Relaxed point defects in TlNdP2S7 (P21/c)

Each is one defect in a periodic cell, named by the atoms that it adds and removes. Nearby atoms may have rearranged, and its site needn't be the most stable one. Unless it was free, the lattice is the bulk crystal's, which may come from another functional.

Nd in place of one S atom (Nd9P16S55Tl8, charge +4, atomic moments summing to 0.7 μB), relaxed in r2SCAN+rVV10:
88
Lattice="9.567 0 9.0288 9.701 0 -9.0089 0.067 12.2681 -9.0189" pbc="T T T"
S 7.328 11.538 -14.228
P 11.76 11.071 -13.22
S 10.692 9.583 -12.458
S 14.447 11.727 -11.099
S 10.886 6.717 -10.817
S 4.702 11.546 -10.623
S 8.542 3.659 -10.003
Tl 8.662 9.859 -10.027
S 7.25 6.84 -9.661
S 11.32 11.772 -9.662
S 13.626 8.122 -9.623
S 3.985 8.174 -9.613
S 1.599 12.026 -9.6
P 11.834 7.28 -9.154
P 7.531 4.928 -8.802
S 12.141 5.354 -8.294
Nd 3.415 10.482 -8.082
Tl 10.639 2.494 -8.003
S 10.879 8.51 -7.881
Nd 13.104 10.339 -7.865
S 15.939 9.794 -7.719
S 6.227 9.938 -7.561
P 16.315 11.712 -7.229
P 6.621 11.876 -7.242
S 8.427 5.474 -7.101
S 10.851 11.564 -6.371
P 12.731 5.585 -6.287
P 2.995 5.685 -6.293
S 14.245 6.924 -6.161
S 4.618 6.897 -6.098
S 13.27 3.649 -5.911
S 3.371 3.749 -5.824
S 11.085 0.148 -5.555
S 8.412 2.513 -5.602
Nd 16.035 4.635 -5.552
Tl 18.149 8.448 -5.619
Tl 8.621 8.568 -5.601
Nd 6.179 4.412 -5.505
S 11.248 6.17 -5.056
S 1.512 6.41 -5.142
S 6.982 11.832 -5.109
S 3.797 10.275 -5.028
S 13.619 10.278 -5.039
Nd 13.863 0.885 -4.773
P 11.778 11.055 -4.665
P 7.499 1.194 -4.355
S 5.673 1.98 -3.952
S 8.076 5.94 -3.924
S 17.8 5.942 -3.761
S 15.767 2.541 -3.605
Tl 10.121 3.782 -3.491
Nd 3.387 7.767 -3.466
Nd 13.056 7.881 -3.474
S 10.815 9.735 -3.494
Tl 1.145 3.827 -3.345
S 6.207 8.526 -3.162
S 15.882 8.578 -3.127
S 14.633 5.455 -2.898
S 5.029 5.347 -2.82
S 8.477 0.714 -2.674
P 6.612 6.607 -2.695
P 16.257 6.649 -2.664
S 12.439 2.041 -2.527
P 12.416 0.024 -2.172
P 3.011 0.481 -1.763
S 10.795 6.862 -1.834
S 3.382 2.423 -1.317
Nd 6.213 1.82 -1.099
Tl 8.708 9.818 -1.146
S 8.549 3.59 -0.983
Nd 16.022 1.699 -0.808
S 7.302 6.841 -0.718
P 11.727 7.387 -0.146
P 7.595 4.952 0.182
S 5.802 4.126 0.63
S 15.285 4.072 0.624
S 17.805 0.167 0.727
S 8.031 0.357 0.688
S 11.985 5.47 0.716
S 10.769 8.675 1.097
Tl 10.796 2.255 1.198
S 14.602 0.628 1.543
S 4.873 0.787 1.501
S 8.557 5.535 1.835
S 8.58 2.589 3.453
P 7.686 1.406 4.778
S 11.939 0.691 5.255
S 8.522 0.666 6.413

Nd in place of one Tl atom (Nd9P16S56Tl7, charge +2), relaxed in r2SCAN+rVV10:
88
Lattice="9.567 0 9.0288 9.701 0 -9.0089 0.067 12.2681 -9.0189" pbc="T T T"
S 11.049 11.823 -15.435
S 7.475 11.576 -14.193
P 11.924 11.202 -13.694
S 10.889 9.876 -12.612
S 10.868 6.935 -10.974
S 14.366 11.522 -10.611
S 4.584 11.617 -10.637
Tl 8.73 9.925 -10.18
S 8.779 3.485 -9.861
S 7.423 6.718 -9.751
S 4.017 8.185 -9.685
S 13.623 8.153 -9.64
S 11.267 11.997 -9.621
S 1.477 12.106 -9.589
P 11.778 7.414 -9.26
P 7.701 4.861 -8.776
S 5.882 4.064 -8.407
S 11.962 5.443 -8.409
S 10.87 8.672 -7.982
Nd 3.488 10.525 -8.05
Nd 13.148 10.522 -7.998
Nd 10.569 2.176 -7.856
S 6.294 9.876 -7.763
S 16.015 9.882 -7.685
P 6.681 11.792 -7.255
P 16.388 11.791 -7.161
S 8.611 5.436 -7.098
P 12.529 5.578 -6.383
S 10.953 11.639 -6.357
P 3.094 5.71 -6.338
S 14.215 6.679 -6.151
S 4.715 6.922 -6.182
S 12.739 3.55 -6.063
S 3.472 3.78 -5.869
Tl 18.249 8.309 -5.649
Tl 8.665 8.512 -5.582
S 8.583 2.56 -5.544
Nd 15.797 4.242 -5.498
Nd 6.276 4.458 -5.494
S 1.615 6.456 -5.187
S 4 10.353 -5.163
S 7.288 11.533 -5.246
S 11.145 6.332 -5.139
S 13.675 10.281 -5.078
P 11.856 11.082 -4.666
P 7.616 1.225 -4.305
S 5.808 2.07 -3.92
S 17.688 5.65 -3.856
S 15.343 1.943 -3.838
S 8.114 5.877 -3.817
S 12.094 0.798 -3.728
Nd 3.441 7.971 -3.565
Tl 1.082 3.887 -3.473
Nd 13.068 7.838 -3.547
S 10.901 9.793 -3.451
Tl 10.674 3.85 -3.176
S 15.924 8.399 -3.194
S 6.277 8.555 -3.178
S 4.977 5.44 -2.907
S 14.587 5.313 -2.827
P 16.251 6.466 -2.71
P 6.611 6.618 -2.696
S 8.509 0.735 -2.598
S 10.815 6.863 -1.875
P 2.911 0.562 -1.751
P 12.694 0.488 -1.709
S 13.095 2.398 -1.2
Tl 8.621 9.816 -1.166
S 3.195 2.469 -1.096
Nd 15.917 1.686 -0.977
Nd 6.202 1.778 -0.957
S 8.399 3.641 -0.986
S 7.186 6.834 -0.662
P 11.772 7.397 -0.196
P 7.427 4.923 0.221
S 8.083 0.287 0.617
S 5.606 4.109 0.609
S 17.829 0.236 0.669
S 12.029 5.482 0.684
S 10.814 8.686 1.024
Tl 10.628 2.362 1.179
S 5.001 0.756 1.631
S 14.725 0.739 1.672
S 8.318 5.417 1.942
S 8.393 2.468 3.502
P 7.459 1.155 4.702
S 11.935 0.771 5.26
S 8.377 0.575 6.381

Nd in place of one Tl atom (Nd9P16S56Tl7, charge +1, atomic moments summing to 0.5 μB), relaxed in r2SCAN+rVV10:
88
Lattice="9.567 0 9.0288 9.701 0 -9.0089 0.067 12.2681 -9.0189" pbc="T T T"
S 11.042 11.742 -15.447
S 7.473 11.59 -14.202
P 11.933 11.169 -13.679
S 10.917 9.856 -12.555
S 10.868 6.921 -10.966
S 4.669 11.58 -10.656
S 14.392 11.548 -10.612
Tl 8.717 9.919 -10.181
S 7.367 6.779 -9.771
S 8.811 3.492 -9.685
S 13.622 8.161 -9.645
S 1.564 12.024 -9.592
S 11.282 12.013 -9.646
P 11.781 7.407 -9.25
P 7.667 4.931 -8.741
S 5.845 4.105 -8.403
S 11.883 5.449 -8.403
S 10.868 8.7 -8.004
Nd 3.515 10.492 -8.039
Nd 13.153 10.529 -8.026
Nd 10.659 1.981 -7.81
S 6.328 9.861 -7.725
S 16.011 9.865 -7.672
P 6.696 11.789 -7.239
P 16.385 11.782 -7.177
S 8.459 5.629 -7.053
P 12.515 5.571 -6.394
S 10.948 11.632 -6.381
P 3.064 5.698 -6.324
S 14.195 6.7 -6.177
S 4.678 6.921 -6.177
S 12.739 3.55 -6.056
S 3.453 3.773 -5.85
S 8.571 2.578 -5.588
Tl 18.27 8.332 -5.616
Tl 8.686 8.533 -5.582
Nd 15.754 4.259 -5.505
Nd 6.256 4.476 -5.498
S 1.59 6.428 -5.162
S 7.305 11.556 -5.225
S 11.139 6.332 -5.135
S 4.016 10.326 -5.141
S 13.667 10.262 -5.121
P 11.863 11.09 -4.688
P 7.625 1.252 -4.333
S 5.816 2.082 -3.921
S 12.116 0.795 -3.755
S 15.352 1.964 -3.826
S 17.672 5.635 -3.845
S 8.111 5.871 -3.806
Nd 13.055 7.84 -3.572
Nd 3.435 7.947 -3.554
S 10.909 9.812 -3.458
Tl 1.003 3.829 -3.355
Tl 10.663 3.816 -3.245
S 15.905 8.405 -3.249
S 6.273 8.552 -3.177
S 4.977 5.438 -2.9
S 14.564 5.33 -2.843
P 16.234 6.48 -2.719
P 6.611 6.62 -2.691
S 8.529 0.762 -2.627
S 10.811 6.856 -1.878
P 2.975 0.505 -1.779
P 12.712 0.502 -1.735
S 13.1 2.414 -1.219
Tl 8.646 9.845 -1.161
S 3.246 2.416 -1.132
Nd 15.94 1.738 -0.952
Nd 6.212 1.771 -0.97
S 8.406 3.649 -0.97
S 7.182 6.839 -0.659
S 13.578 8.17 -0.668
P 11.769 7.381 -0.2
P 7.414 4.927 0.223
S 17.806 0.221 0.636
S 8.09 0.278 0.615
S 5.593 4.106 0.596
S 12.01 5.469 0.692
S 10.825 8.668 1.032
Tl 10.644 2.345 1.183
S 5.005 0.736 1.631
S 14.722 0.738 1.666
S 8.283 5.437 1.951
S 8.371 2.496 3.47
P 7.469 1.19 4.702
S 11.996 0.76 5.217
S 8.415 0.653 6.378

Tl in place of one S atom (Nd8P16S55Tl9, charge +1), loosely relaxed in r2SCAN+rVV10:
88
Lattice="9.567 0 9.0288 9.701 0 -9.0089 0.067 12.2681 -9.0189" pbc="T T T"
S 11.024 11.676 -15.34
S 7.339 11.514 -14.169
P 11.982 11.134 -13.667
S 11.005 9.872 -12.43
S 10.9 6.845 -10.886
S 14.521 11.281 -10.67
S 4.722 11.538 -10.648
S 8.465 3.54 -10.05
Tl 8.833 10.014 -10.116
S 7.238 6.758 -9.709
S 1.613 11.97 -9.68
S 3.983 8.141 -9.635
S 13.67 8.081 -9.589
P 11.829 7.336 -9.187
P 7.477 4.825 -8.872
S 12.002 5.417 -8.29
Nd 13.138 10.494 -8.063
S 10.892 8.656 -7.985
Nd 3.495 10.546 -8.026
Tl 10.758 2.293 -7.903
S 6.347 9.906 -7.736
S 15.961 9.762 -7.62
S 8.341 5.388 -7.159
P 16.346 11.687 -7.175
P 6.706 11.826 -7.224
S 10.876 11.597 -6.409
P 12.65 5.639 -6.285
P 3.014 5.708 -6.212
S 14.27 6.848 -6.151
S 4.672 6.852 -6.155
S 13.022 3.707 -5.797
S 3.336 3.76 -5.78
S 8.35 2.442 -5.662
Tl 8.668 8.469 -5.661
Tl 18.351 8.503 -5.563
Nd 6.161 4.349 -5.486
Nd 15.857 4.356 -5.511
S 4.035 10.239 -5.157
S 7.305 11.579 -5.203
S 11.174 6.369 -5.125
S 1.573 6.483 -5.056
S 13.6 10.257 -5.138
P 11.786 11.057 -4.714
P 7.492 1.186 -4.33
S 5.685 1.98 -3.868
S 8.084 5.803 -3.91
S 12.279 0.751 -3.764
S 15.4 2.026 -3.769
S 17.719 5.827 -3.845
Tl 10.279 3.576 -3.679
Nd 13.046 7.919 -3.552
Nd 3.467 7.95 -3.469
S 10.812 9.762 -3.514
Tl 1.068 3.846 -3.282
S 6.306 8.493 -3.216
S 15.902 8.545 -3.158
S 14.611 5.443 -2.972
S 4.993 5.386 -2.869
S 8.502 0.755 -2.659
P 6.635 6.562 -2.728
P 16.274 6.622 -2.712
S 10.869 6.744 -1.869
P 3.021 0.461 -1.8
P 13.06 0.525 -1.767
Tl 12.731 3.814 -1.385
S 3.383 2.392 -1.31
Tl 8.569 9.877 -1.175
Nd 6.226 1.769 -0.977
S 8.478 3.628 -0.967
Nd 15.944 1.481 -0.932
S 7.272 6.812 -0.724
S 11.465 0.022 -0.571
P 11.713 7.415 -0.178
P 7.486 4.924 0.213
S 15.23 3.947 0.568
S 5.662 4.127 0.605
S 17.8 0.116 0.715
S 8.122 0.319 0.651
S 11.802 5.543 0.847
S 10.754 8.741 0.982
Tl 10.501 2.315 1.36
S 14.672 0.654 1.639
S 5.017 0.763 1.648
S 8.354 5.491 1.925
S 8.423 2.535 3.577
P 7.493 1.196 4.759
S 11.969 0.695 5.212
S 8.453 0.596 6.405

Tl in place of one S atom (Nd8P16S55Tl9, charge +3), loosely relaxed in r2SCAN+rVV10:
88
Lattice="9.567 0 9.0288 9.701 0 -9.0089 0.067 12.2681 -9.0189" pbc="T T T"
S 10.908 11.553 -15.372
S 7.34 11.491 -14.189
P 12.087 11.192 -13.864
S 11.378 10.196 -12.097
P 12.484 11.8 -11.101
S 10.984 6.854 -10.945
S 14.358 11.298 -10.671
S 4.694 11.561 -10.694
S 8.518 3.578 -10.04
Tl 8.585 9.982 -10.023
S 7.274 6.778 -9.714
S 4.027 8.119 -9.669
S 1.596 12.022 -9.687
S 13.691 8.115 -9.563
P 11.85 7.336 -9.207
P 7.523 4.861 -8.848
S 12.046 5.42 -8.319
Nd 3.493 10.526 -8.166
S 10.864 8.644 -8.033
Tl 10.763 2.375 -7.95
Nd 13.111 10.464 -7.935
S 15.936 9.788 -7.686
S 6.339 9.911 -7.748
P 16.35 11.699 -7.186
P 6.662 11.839 -7.209
S 8.396 5.409 -7.143
S 10.84 11.563 -6.388
P 12.663 5.641 -6.303
P 3.067 5.776 -6.193
S 14.289 6.848 -6.158
S 4.76 6.871 -6.134
S 13.03 3.707 -5.817
Tl 18.098 8.298 -5.781
S 8.378 2.418 -5.653
S 3.346 3.833 -5.725
Tl 8.704 8.491 -5.66
Nd 6.212 4.348 -5.466
Nd 15.848 4.331 -5.49
S 4.037 10.159 -5.291
S 11.189 6.377 -5.151
S 7.223 11.569 -5.175
S 1.625 6.636 -5.092
S 13.617 10.309 -5.093
P 11.774 11.066 -4.688
P 7.489 1.164 -4.339
S 5.68 1.962 -3.894
S 8.152 5.814 -3.906
S 12.287 0.748 -3.789
S 17.728 5.812 -3.848
S 15.366 2.037 -3.674
Tl 10.256 3.619 -3.679
Nd 13.072 7.909 -3.58
S 10.834 9.745 -3.491
Nd 3.617 7.839 -3.437
Tl 1.094 3.911 -3.295
S 6.39 8.493 -3.172
S 15.922 8.541 -3.186
S 14.624 5.442 -2.959
S 5.084 5.374 -2.82
S 8.478 0.71 -2.661
P 6.729 6.56 -2.69
P 16.292 6.62 -2.714
S 10.96 6.627 -1.887
P 3.001 0.503 -1.825
Tl 12.737 3.841 -1.378
S 3.376 2.43 -1.336
Tl 8.648 9.862 -1.195
Nd 6.206 1.766 -0.993
S 8.495 3.584 -0.979
Nd 16.043 1.586 -0.867
S 7.365 6.79 -0.685
S 11.357 0.07 -0.511
P 11.765 7.38 -0.203
P 7.522 4.879 0.216
S 15.275 3.989 0.595
S 5.684 4.125 0.61
S 17.829 0.111 0.722
S 8.088 0.344 0.692
S 11.881 5.539 0.859
S 10.772 8.708 0.918
Tl 10.394 2.445 1.479
S 14.679 0.666 1.598
S 4.955 0.751 1.648
S 8.425 5.375 1.944
S 8.377 2.502 3.639
P 7.435 1.166 4.813
S 11.915 0.721 5.2
S 8.408 0.543 6.445

Tl in place of one S atom (Nd8P16S55Tl9, charge -1), loosely relaxed in r2SCAN+rVV10:
88
Lattice="9.567 0 9.0288 9.701 0 -9.0089 0.067 12.2681 -9.0189" pbc="T T T"
S 10.815 11.29 -15.59
S 7.404 11.583 -14.192
P 11.795 10.949 -13.787
S 10.819 9.515 -12.643
S 6.405 8.557 -12.195
S 10.943 6.713 -10.894
S 4.74 11.526 -10.687
S 14.312 11.629 -10.562
Tl 8.915 10.015 -10.242
S 8.518 3.6 -9.978
S 7.395 6.849 -9.706
S 13.64 8.192 -9.698
S 1.629 11.995 -9.719
S 4.072 8.09 -9.64
S 11.194 12.067 -9.54
P 11.858 7.346 -9.236
P 7.602 4.941 -8.789
S 5.775 4.18 -8.355
S 12.125 5.464 -8.301
Nd 3.448 10.452 -8.075
Nd 13.092 10.578 -8.097
S 10.89 8.643 -8.038
Tl 10.744 2.157 -7.827
S 6.315 9.857 -7.727
S 15.95 9.889 -7.662
P 6.617 11.78 -7.217
P 16.316 11.812 -7.175
S 8.515 5.499 -7.098
S 10.855 11.562 -6.366
P 3.071 5.579 -6.321
P 12.748 5.755 -6.308
S 4.679 6.8 -6.153
S 14.394 6.926 -6.148
S 3.468 3.662 -5.832
S 13.106 3.83 -5.811
Tl 8.672 8.538 -5.663
Tl 18.334 8.487 -5.679
S 8.487 2.54 -5.558
Nd 6.272 4.39 -5.478
Nd 15.901 4.406 -5.441
S 3.909 10.061 -5.276
S 1.574 6.292 -5.193
S 11.275 6.514 -5.169
S 13.621 10.254 -5.164
S 7.152 11.564 -5.175
P 11.812 11.045 -4.696
Tl 11.556 1.365 -4.386
P 7.589 1.237 -4.318
S 8.134 5.883 -3.857
S 5.786 2.024 -3.829
S 15.223 2.043 -3.849
S 17.788 5.864 -3.836
Nd 3.416 7.842 -3.583
Nd 13.15 7.936 -3.521
S 10.887 9.77 -3.447
Tl 0.964 3.737 -3.338
S 6.265 8.53 -3.192
Tl 10.722 4.161 -3.041
S 5.039 5.384 -2.861
S 14.688 5.435 -2.845
S 8.614 0.743 -2.663
P 6.645 6.612 -2.706
P 16.324 6.629 -2.684
S 10.876 6.875 -1.91
P 3.056 0.471 -1.826
P 12.56 0.606 -1.81
S 3.425 2.395 -1.325
Tl 8.575 9.974 -1.076
S 12.991 2.498 -1.016
S 8.455 3.616 -0.991
Nd 6.244 1.736 -0.944
Nd 15.738 1.775 -0.901
S 7.257 6.82 -0.684
P 11.82 7.293 -0.191
P 7.499 4.912 0.223
S 8.053 0.286 0.712
S 17.69 0.316 0.668
S 5.698 4.091 0.657
S 12.048 5.366 0.668
S 10.847 8.566 1.009
Tl 10.698 2.297 1.203
S 4.916 0.705 1.607
S 14.63 0.753 1.745
S 8.426 5.45 1.904
S 8.339 2.467 3.552
P 7.332 1.199 4.745
S 12.009 0.702 5.19
S 8.251 0.651 6.43

Tl in place of one S atom (Nd8P16S55Tl9, charge -3), relaxed in r2SCAN+rVV10:
88
Lattice="9.567 0 9.0288 9.701 0 -9.0089 0.067 12.2681 -9.0189" pbc="T T T"
S 11.04 11.652 -15.667
S 7.406 11.529 -14.187
P 12.071 11.256 -13.917
S 10.99 9.914 -12.775
S 6.397 8.511 -12.035
S 10.644 7.308 -11.215
S 4.747 11.523 -10.758
S 14.323 11.475 -10.538
Tl 9.029 9.886 -10.176
S 8.429 3.519 -10.043
S 13.567 8.034 -9.804
S 1.633 12.028 -9.782
S 7.36 6.748 -9.623
S 4.023 8.113 -9.58
P 11.74 7.103 -9.521
S 11.238 11.936 -9.454
S 11.974 5.13 -9.294
P 7.588 4.825 -8.769
S 5.778 4.053 -8.287
Nd 3.509 10.56 -8.153
Nd 13.082 10.312 -8.083
S 10.948 8.297 -8.03
Tl 10.83 2.505 -7.931
S 6.387 9.875 -7.827
S 15.991 9.774 -7.629
P 6.701 11.775 -7.259
P 16.307 11.717 -7.179
S 8.589 5.332 -7.105
P 12.612 5.863 -6.394
S 10.852 11.396 -6.394
P 3.115 5.624 -6.319
S 4.744 6.817 -6.195
S 12.997 3.826 -5.901
S 14.422 6.908 -5.905
S 3.47 3.709 -5.806
S 8.482 2.476 -5.56
Tl 8.916 8.356 -5.628
Tl 18.308 8.437 -5.462
Nd 6.299 4.364 -5.441
Nd 15.704 4.383 -5.436
S 4.066 10.15 -5.404
S 1.65 6.397 -5.188
S 7.241 11.54 -5.226
S 13.621 10.191 -5.135
S 11.25 6.385 -4.861
P 11.819 11.005 -4.695
P 7.58 1.191 -4.316
Tl 11.507 1.611 -4.262
S 15.173 1.939 -3.832
S 5.773 1.99 -3.848
S 8.152 5.801 -3.781
S 17.65 5.753 -3.792
Nd 3.421 8.034 -3.65
Nd 13.106 7.888 -3.474
S 10.899 9.783 -3.397
S 6.333 8.522 -3.215
Tl 1.153 4.217 -2.959
S 5.003 5.421 -2.928
Tl 11.011 4.292 -2.712
S 14.596 5.379 -2.702
P 6.637 6.594 -2.713
S 8.544 0.69 -2.63
P 16.253 6.557 -2.597
P 3.054 0.463 -1.904
P 12.566 0.46 -1.766
S 10.73 7.049 -1.739
S 3.466 2.371 -1.392
Tl 8.591 9.921 -1.058
Nd 6.27 1.745 -0.958
Nd 15.73 1.651 -0.89
S 13.005 2.341 -0.919
S 8.468 3.63 -0.92
S 7.2 6.817 -0.673
P 11.754 7.399 -0.062
P 7.452 4.919 0.255
S 5.635 4.111 0.624
S 8.126 0.307 0.678
S 17.684 0.253 0.696
S 11.996 5.426 0.703
S 10.875 8.708 1.175
Tl 10.683 2.161 1.36
S 5.009 0.724 1.584
S 14.587 0.602 1.718
S 8.319 5.477 1.96
S 8.266 2.508 3.592
P 7.312 1.171 4.735
S 11.996 0.696 5.109
S 8.225 0.584 6.417

Tl in place of one S atom (Nd8P16S55Tl9, charge +2, atomic moments summing to 0.6 μB), loosely relaxed in r2SCAN+rVV10:
88
Lattice="9.567 0 9.0288 9.701 0 -9.0089 0.067 12.2681 -9.0189" pbc="T T T"
S 11.019 11.67 -15.348
S 7.341 11.517 -14.182
P 11.965 11.058 -13.703
S 11.004 9.861 -12.411
S 10.884 6.851 -10.891
S 14.544 11.329 -10.699
S 4.725 11.543 -10.65
Tl 8.671 9.939 -10.12
S 8.514 3.581 -10.032
S 7.222 6.77 -9.701
S 1.618 11.978 -9.678
S 3.991 8.138 -9.641
S 13.654 8.111 -9.603
S 11.494 12.257 -9.63
P 11.813 7.358 -9.197
P 7.502 4.852 -8.852
S 11.999 5.442 -8.298
Nd 3.506 10.548 -8.051
S 10.871 8.684 -8.002
Nd 13.154 10.459 -7.992
Tl 10.779 2.326 -7.918
S 6.349 9.898 -7.719
S 15.968 9.765 -7.64
P 16.361 11.689 -7.187
P 6.713 11.823 -7.218
S 8.35 5.413 -7.137
S 10.895 11.608 -6.412
P 12.641 5.656 -6.29
P 3.018 5.693 -6.22
S 4.674 6.838 -6.155
S 14.263 6.865 -6.151
S 3.339 3.744 -5.8
S 13.014 3.722 -5.808
S 8.364 2.446 -5.656
Tl 8.671 8.467 -5.656
Tl 18.316 8.474 -5.572
Nd 6.17 4.352 -5.466
Nd 15.842 4.365 -5.512
S 4.035 10.206 -5.167
S 7.307 11.587 -5.191
S 11.166 6.381 -5.126
S 1.567 6.467 -5.073
S 13.619 10.283 -5.116
P 11.796 11.077 -4.705
P 7.497 1.188 -4.332
S 5.687 1.976 -3.873
S 8.084 5.82 -3.892
S 12.265 0.728 -3.808
S 17.709 5.818 -3.833
S 15.409 2.048 -3.723
Tl 10.262 3.621 -3.663
Nd 13.041 7.926 -3.557
Nd 3.462 7.905 -3.48
S 10.818 9.773 -3.522
Tl 1.099 3.85 -3.284
S 6.292 8.498 -3.203
S 15.892 8.54 -3.165
S 14.595 5.446 -2.97
S 4.995 5.381 -2.85
S 8.498 0.738 -2.66
P 6.631 6.568 -2.707
P 16.265 6.619 -2.707
P 12.938 0.345 -1.872
S 10.883 6.728 -1.871
P 3.027 0.47 -1.797
Tl 12.759 3.839 -1.356
S 3.391 2.399 -1.303
Tl 8.621 9.853 -1.191
Nd 6.23 1.77 -0.979
S 8.483 3.628 -0.961
Nd 16.058 1.548 -0.899
S 7.271 6.817 -0.707
P 11.723 7.416 -0.181
P 7.486 4.923 0.218
S 8.128 0.301 0.644
S 15.26 3.957 0.581
S 5.661 4.129 0.609
S 17.832 0.104 0.716
S 11.804 5.536 0.834
S 10.761 8.737 0.98
Tl 10.433 2.339 1.395
S 14.686 0.655 1.597
S 5.026 0.761 1.658
S 8.359 5.476 1.934
S 8.405 2.542 3.586
P 7.492 1.196 4.779
S 11.972 0.711 5.217
S 8.473 0.598 6.416

Tl in place of one Nd atom (Nd7P16S56Tl9, charge -2), relaxed in r2SCAN+rVV10:
88
Lattice="9.567 0 9.0288 9.701 0 -9.0089 0.067 12.2681 -9.0189" pbc="T T T"
S 10.957 11.657 -15.41
S 7.326 11.575 -14.261
P 11.874 11.086 -13.732
S 10.914 9.781 -12.535
S 6.57 8.526 -12.131
S 10.923 6.831 -10.921
S 4.668 11.52 -10.693
S 14.343 11.557 -10.667
Tl 8.701 9.87 -10.157
S 8.563 3.584 -10.009
S 7.436 6.782 -9.689
S 13.634 8.186 -9.663
S 1.577 11.993 -9.695
S 11.234 12.036 -9.706
S 4.008 8.094 -9.417
P 11.843 7.344 -9.216
P 7.612 4.884 -8.792
S 5.788 4.102 -8.366
S 12.091 5.432 -8.36
Nd 3.458 10.508 -8.061
S 10.887 8.644 -8.008
Nd 13.083 10.563 -8.035
Tl 10.711 2.357 -7.832
S 6.299 9.863 -7.74
S 15.914 9.89 -7.723
P 16.304 11.813 -7.258
P 6.675 11.782 -7.247
S 8.544 5.38 -7.096
S 10.879 11.735 -6.497
P 3.085 5.633 -6.284
P 12.695 5.656 -6.304
S 14.36 6.783 -6.237
S 4.717 6.827 -6.106
S 3.451 3.701 -5.811
S 13.055 3.716 -5.819
Tl 8.744 8.437 -5.667
S 8.523 2.502 -5.456
Nd 6.28 4.359 -5.468
Tl 18.185 8.456 -5.532
Nd 15.879 4.395 -5.438
S 11.163 6.353 -5.229
S 3.98 10.265 -5.151
S 13.567 10.374 -5.234
S 7.312 11.541 -5.244
S 1.615 6.376 -5.126
P 11.748 11.108 -4.793
P 7.526 1.19 -4.304
S 5.716 2.008 -3.883
S 15.344 1.967 -3.908
S 17.855 5.824 -3.879
S 12.043 0.73 -3.818
S 8.109 5.858 -3.823
S 10.638 9.905 -3.667
Nd 3.445 7.898 -3.536
Tl 1.04 3.795 -3.36
Tl 13.071 7.956 -3.45
Tl 10.834 4.051 -3.308
S 6.274 8.525 -3.171
S 4.993 5.386 -2.873
S 14.837 5.312 -2.806
P 6.613 6.593 -2.69
P 16.396 6.579 -2.689
S 8.402 0.59 -2.614
P 2.986 0.467 -1.835
P 12.663 0.504 -1.806
S 10.635 6.911 -1.671
S 3.37 2.385 -1.301
S 13.051 2.426 -1.309
Tl 8.811 9.76 -1.118
Nd 6.193 1.714 -0.989
Nd 15.874 1.769 -1.003
S 8.424 3.61 -1.048
S 7.156 6.791 -0.66
P 11.713 7.391 -0.079
P 7.469 4.868 0.198
S 8.073 0.281 0.626
S 17.732 0.27 0.633
S 5.686 4.022 0.648
S 11.964 5.437 0.769
Tl 10.624 2.361 1.141
S 10.795 8.689 1.179
S 4.979 0.712 1.627
S 14.64 0.782 1.582
S 8.396 5.431 1.878
S 8.422 2.493 3.497
P 7.465 1.184 4.688
S 11.952 0.751 5.196
S 8.359 0.636 6.384

Tl in place of one Nd atom (Nd7P16S56Tl9, charge -1, atomic moments summing to 0.7 μB), relaxed in r2SCAN+rVV10:
88
Lattice="9.567 0 9.0288 9.701 0 -9.0089 0.067 12.2681 -9.0189" pbc="T T T"
S 10.963 11.633 -15.407
S 7.348 11.571 -14.236
P 11.877 11.074 -13.721
S 10.914 9.77 -12.525
S 6.438 8.547 -12.156
S 10.917 6.808 -10.922
S 4.697 11.519 -10.67
S 14.348 11.548 -10.655
Tl 8.682 9.905 -10.177
S 8.553 3.605 -10.008
S 7.364 6.803 -9.702
S 13.634 8.17 -9.668
S 1.598 11.983 -9.68
S 11.241 12.016 -9.679
S 3.957 8.126 -9.602
P 11.831 7.355 -9.228
P 7.597 4.904 -8.8
S 12.06 5.455 -8.319
Nd 3.47 10.503 -8.054
S 10.867 8.66 -8.035
Nd 13.099 10.53 -8.035
Tl 10.711 2.328 -7.841
S 6.309 9.858 -7.723
S 15.935 9.87 -7.704
P 6.675 11.784 -7.232
P 16.313 11.794 -7.228
S 8.511 5.435 -7.098
S 10.887 11.647 -6.437
P 3.068 5.647 -6.305
P 12.779 5.702 -6.323
S 14.449 6.808 -6.292
S 4.695 6.85 -6.145
S 3.436 3.718 -5.824
S 13.059 3.76 -5.812
Tl 8.708 8.462 -5.652
Tl 18.212 8.452 -5.555
S 8.516 2.508 -5.471
Nd 6.267 4.368 -5.472
Nd 15.894 4.383 -5.463
S 11.318 6.506 -5.175
S 13.588 10.255 -5.186
S 7.298 11.558 -5.22
S 1.596 6.388 -5.147
S 3.985 10.262 -5.145
P 11.781 11.048 -4.74
P 7.535 1.201 -4.299
S 5.721 2.009 -3.881
S 15.358 1.999 -3.873
S 17.788 5.839 -3.857
S 12.04 0.72 -3.808
S 8.117 5.861 -3.841
S 10.746 9.806 -3.559
Nd 3.445 7.894 -3.546
Tl 13.052 7.944 -3.46
Tl 1.047 3.788 -3.376
Tl 10.793 4.01 -3.316
S 6.278 8.529 -3.181
S 5.003 5.394 -2.887
S 14.708 5.389 -2.867
P 6.626 6.598 -2.7
P 16.312 6.604 -2.7
S 8.429 0.621 -2.609
P 3.009 0.455 -1.817
P 12.66 0.487 -1.794
S 10.618 6.865 -1.725
S 3.378 2.381 -1.313
S 13.04 2.411 -1.302
Tl 8.735 9.819 -1.104
Nd 6.21 1.719 -0.986
Nd 15.872 1.75 -0.975
S 8.437 3.611 -1.046
S 7.175 6.799 -0.672
P 11.687 7.367 -0.137
P 7.483 4.878 0.193
S 8.082 0.272 0.644
S 5.692 4.037 0.635
S 17.733 0.264 0.654
S 15.349 4.102 0.657
S 11.984 5.435 0.731
Tl 10.62 2.343 1.143
S 10.813 8.668 1.142
S 4.981 0.715 1.636
S 14.632 0.743 1.625
S 8.415 5.431 1.873
S 8.431 2.494 3.51
P 7.471 1.197 4.713
S 11.978 0.697 5.201
S 8.377 0.641 6.402
